Relaxed surfaces of Li8HfO6 (P63cm)

Miller indices refer to the conventional cell with roughly a = 5.6 Å, c = 10.8 Å. A slab's termination, or an adsorbate's site, needn't be the most stable one. Unless it was free, the lattice is the bulk crystal's, which may come from another functional.

A (0001) slab (2 Hf, 16 Li and 12 O atoms), relaxed in r2SCAN with the first 15 atoms held:
30
Lattice="5.6447 0 0 -2.8224 4.8885 0 0 0 24.2629" pbc="T T F"
Hf 0 0 10.416
O 1.871 0 10.929
O -0.935 1.62 10.929
O 1.887 3.268 10.929
Li 2.822 1.629 11.4
Li 0 3.259 11.4
Li 1.797 0 12.863
Li -0.898 1.556 12.863
Li 1.924 3.332 12.863
O 2.822 1.629 13.459
O 0 3.259 13.459
O 0 0 13.811
Li 3.298 0 14.385
Li 1.173 2.032 14.385
Li -1.649 2.856 14.385
Li 3.819 0 7.556
Li 0.913 1.581 7.556
Li -1.91 3.307 7.556
O 2.822 1.629 8.085
O 0 3.259 8.085
O 0 0 8.416
Li 2.357 0 9.072
Li -1.178 2.041 9.072
Li 1.644 2.847 9.072
Hf 0 0 15.828
O 3.747 0 16.231
O 0.949 1.644 16.231
O -1.873 3.245 16.231
Li 2.822 1.629 16.579
Li 0 3.259 16.579

A (10-10) slab (6 Hf, 48 Li and 36 O atoms), relaxed in r2SCAN:
90
Lattice="5.6447 0 0 0 10.7266 0 0 0 28.8417" pbc="T T F"
Li 0.925 1.045 7.294
Li 4.719 6.409 7.294
O 1.701 2.664 7.833
O 3.944 8.027 7.833
Li 1.748 4.649 8.046
Li 3.896 10.012 8.046
Li 5.582 3.342 8.068
O 5.632 5.172 8.113
Li 0.062 8.706 8.068
O 0.013 10.535 8.113
Hf 2.717 2.092 9.413
Hf 2.928 7.455 9.413
O 2.923 0.139 9.538
O 4.565 2.677 9.483
O 2.721 5.502 9.538
O 1.08 8.04 9.483
Li 5.08 0.72 9.649
Li 4.509 4.653 9.595
Li 0.564 6.083 9.649
Li 1.136 10.016 9.595
O 1.85 2.603 11.077
Li 5.585 3.106 11.135
Li 1.904 4.536 11.094
O 3.795 7.966 11.077
Li 0.059 8.47 11.135
Li 3.741 9.899 11.094
O 5.609 5.153 11.218
O 0.035 10.516 11.218
Li 1.673 0.742 11.607
Li 3.971 6.105 11.607
Li 4.484 0.688 12.415
Li 1.161 6.051 12.415
O 4.699 2.607 12.799
Li 2.813 3.072 12.764
O 2.809 5.13 12.797
O 0.946 7.97 12.799
Li 2.832 8.435 12.764
O 2.836 10.493 12.797
Li 4.733 4.546 12.873
Li 0.912 9.91 12.873
O 5.641 0.134 14.421
Li 2.353 0.7 14.421
Hf 5.636 2.101 14.421
O 1.869 2.599 14.421
Li 1.8 4.531 14.421
O 0.004 5.498 14.421
Li 3.292 6.063 14.421
Hf 0.009 7.464 14.421
O 3.776 7.962 14.421
Li 3.845 9.895 14.421
O 4.699 2.607 16.043
Li 4.733 4.546 15.969
O 2.809 5.13 16.044
O 0.946 7.97 16.043
Li 0.912 9.91 15.969
O 2.836 10.493 16.044
Li 2.813 3.072 16.078
Li 2.832 8.435 16.078
Li 4.484 0.688 16.426
Li 1.161 6.051 16.426
Li 1.673 0.742 17.234
Li 3.971 6.105 17.234
O 5.609 5.153 17.623
O 0.035 10.516 17.623
Li 5.585 3.106 17.706
Li 1.904 4.536 17.748
Li 0.059 8.47 17.706
Li 3.741 9.899 17.748
O 1.85 2.603 17.765
O 3.795 7.966 17.765
Li 5.08 0.72 19.192
Li 4.509 4.653 19.247
Li 0.564 6.083 19.192
Li 1.136 10.016 19.247
O 2.923 0.139 19.303
O 2.721 5.502 19.303
Hf 2.717 2.092 19.428
O 4.565 2.677 19.359
Hf 2.928 7.455 19.428
O 1.08 8.04 19.359
O 5.632 5.172 20.729
O 0.013 10.535 20.729
Li 5.582 3.342 20.773
Li 1.748 4.649 20.796
Li 0.062 8.706 20.773
Li 3.896 10.012 20.796
O 1.701 2.664 21.009
O 3.944 8.027 21.009
Li 0.925 1.045 21.548
Li 4.719 6.409 21.548
